Relaxed crystal structures

Mg7Al22O40 (Cm), relaxed in r2SCAN0:
{"group": "Cm", "cell": {"a": 9.758, "b": 5.64, "c": 23.239, "beta": 98.22}, "sites": [["Mg", "2a", 0, 0, 0], ["Mg", "2a", 0.0555, 0, 0.1555], ["Mg", "2a", 0.1252, 0, 0.8774], ["Mg", "2a", 0.2489, 0, 0.7523], ["Mg", "2a", 0.4053, 0, 0.2057], ["Mg", "2a", 0.6555, 0, 0.9549], ["Mg", "2a", 0.7176, 0, 0.6749], ["Al", "2a", 0.1431, 0, 0.3868], ["Al", "2a", 0.1831, 0, 0.5999], ["Al", "2a", 0.3281, 0, 0.9783], ["Al", "2a", 0.4612, 0, 0.3588], ["Al", "2a", 0.5041, 0, 0.5732], ["Al", "2a", 0.5292, 0, 0.08], ["Al", "2a", 0.5886, 0, 0.7995], ["Al", "2a", 0.7306, 0, 0.1802], ["Al", "2a", 0.8006, 0, 0.4087], ["Al", "2a", 0.8527, 0, 0.5509], ["Al", "2a", 0.9179, 0, 0.7741], ["Al", "2a", 0.931, 0, 0.2822], ["Al", "4b", 0.0749, 0.2511, 0.4801], ["Al", "4b", 0.1817, 0.2521, 0.2818], ["Al", "4b", 0.2796, 0.2491, 0.0797], ["Al", "4b", 0.3723, 0.2453, 0.878], ["Al", "4b", 0.4668, 0.2541, 0.6763], ["O", "2a", 0.0529, 0, 0.7219], ["O", "2a", 0.0859, 0, 0.242], ["O", "2a", 0.1583, 0, 0.5241], ["O", "2a", 0.1961, 0, 0.0334], ["O", "2a", 0.2735, 0, 0.3307], ["O", "2a", 0.285, 0, 0.835], ["O", "2a", 0.377, 0, 0.1233], ["O", "2a", 0.3719, 0, 0.6268], ["O", "2a", 0.462, 0, 0.9262], ["O", "2a", 0.4904, 0, 0.4329], ["O", "2a", 0.5582, 0, 0.7213], ["O", "2a", 0.601, 0, 0.2359], ["O", "2a", 0.6644, 0, 0.5272], ["O", "2a", 0.6826, 0, 0.0396], ["O", "2a", 0.7746, 0, 0.8254], ["O", "2a", 0.7805, 0, 0.3285], ["O", "2a", 0.8618, 0, 0.1298], ["O", "2a", 0.8755, 0, 0.6279], ["O", "2a", 0.9608, 0, 0.9163], ["O", "2a", 0.9868, 0, 0.4286], ["O", "4b", 0.0104, 0.2405, 0.8244], ["O", "4b", 0.0346, 0.2359, 0.3286], ["O", "4b", 0.1036, 0.2604, 0.626], ["O", "4b", 0.1391, 0.2774, 0.1298], ["O", "4b", 0.2114, 0.2509, 0.4272], ["O", "4b", 0.2423, 0.2291, 0.9293], ["O", "4b", 0.3234, 0.2777, 0.2362], ["O", "4b", 0.3335, 0.2713, 0.7237], ["O", "4b", 0.423, 0.2242, 0.034], ["O", "4b", 0.4352, 0.2481, 0.5275]]}

Cs3AlO3 (P21/c), relaxed in r2SCAN0:
{"group": "P2_1/c", "cell": {"a": 7.875, "b": 12.712, "c": 7.174, "beta": 114.66}, "sites": [["Cs", "4e", 0.0197, 0.1503, 0.4365], ["Cs", "4e", 0.2265, 0.0623, 0.0145], ["Cs", "4e", 0.425, 0.6962, 0.6311], ["Al", "4e", 0.3594, 0.5448, 0.0139], ["O", "4e", 0.1733, 0.5994, 0.8038], ["O", "4e", 0.3353, 0.5618, 0.2418], ["O", "4e", 0.4141, 0.0888, 0.4682]]}

AgAlO2 (P63/mmc), relaxed in r2SCAN0:
{"group": "P6_3/mmc", "cell": {"a": 2.867, "c": 12.181}, "sites": [["Ag", "2c", "1/3", "2/3", 0.25], ["Al", "2a", 0, 0, 0], ["O", "4f", "1/3", "2/3", 0.078]]}

AlTaO4 (C2/m), relaxed in r2SCAN0:
{"group": "C2/m", "cell": {"a": 12.057, "b": 3.763, "c": 6.413, "beta": 107.63}, "sites": [["Al", "4i", 0.2009, 0, 0.3207], ["Ta", "4i", 0.106, 0, 0.7331], ["O", "4i", 0.0576, 0, 0.3654], ["O", "4i", 0.1415, 0, 0.0259], ["O", "4i", 0.262, 0, 0.6419], ["O", "4i", 0.3585, 0, 0.2975]]}

CsAlO2 (Fd-3m), relaxed in r2SCAN0:
{"group": "Fd-3m", "origin": 2, "cell": {"a": 8.078}, "sites": [["Cs", "8a", 0.125, 0.125, 0.125], ["Al", "8b", 0.375, 0.375, 0.375], ["O", "16d", 0.5, 0.5, 0.5]]}

ZnAl2O4 (Fd-3m), relaxed in r2SCAN0:
{"group": "Fd-3m", "origin": 2, "cell": {"a": 8.03}, "sites": [["Zn", "8a", 0.125, 0.125, 0.125], ["Al", "16d", 0.5, 0.5, 0.5], ["O", "32e", 0.2642, 0.2642, 0.2642]]}

PbAl2O4 (Ama2), relaxed in r2SCAN0:
{"group": "Ama2", "cell": {"a": 8.413, "b": 9.23, "c": 5.05}, "sites": [["Pb", "4b", 0.25, 0.0315, 0], ["Al", "8c", 0.0541, 0.1716, 0.4697], ["O", "4a", 0, 0, 0.3624], ["O", "4b", 0.25, 0.1843, 0.3491], ["O", "8c", 0.0565, 0.1921, 0.8139]]}

LaAlO3 (R-3c), relaxed in r2SCAN0:
{"group": "R-3c", "cell": {"a": 5.338, "c": 13.04}, "sites": [["La", "6a", 0, 0, 0.25], ["Al", "6b", 0, 0, 0], ["O", "18e", 0.473, 0, 0.25]]}

CuAlO2 (P63/mmc), relaxed in r2SCAN0:
{"group": "P6_3/mmc", "cell": {"a": 2.834, "c": 11.235}, "sites": [["Cu", "2c", "1/3", "2/3", 0.25], ["Al", "2a", 0, 0, 0], ["O", "4f", "1/3", "2/3", 0.0852]]}

BiAlO3 (R3c), relaxed in r2SCAN0:
{"group": "R3c", "cell": {"a": 5.343, "c": 13.328}, "sites": [["Bi", "6a", 0, 0, 0], ["Al", "6a", 0, 0, 0.221], ["O", "18b", 0.1498, 0.3455, 0.2906]]}
